Relaxed crystal structures

Sb2Te3 (Pnma), relaxed in optB88-vdW:
{"group": "Pnma", "cell": {"a": 13.104, "b": 4.294, "c": 12.25}, "sites": [["Sb", "4c", 0.0253, 0.25, 0.1668], ["Sb", "4c", 0.3594, 0.25, 0.9552], ["Te", "4c", 0.0584, 0.25, 0.6401], ["Te", "4c", 0.2145, 0.25, 0.3009], ["Te", "4c", 0.3684, 0.25, 0.5456]]}
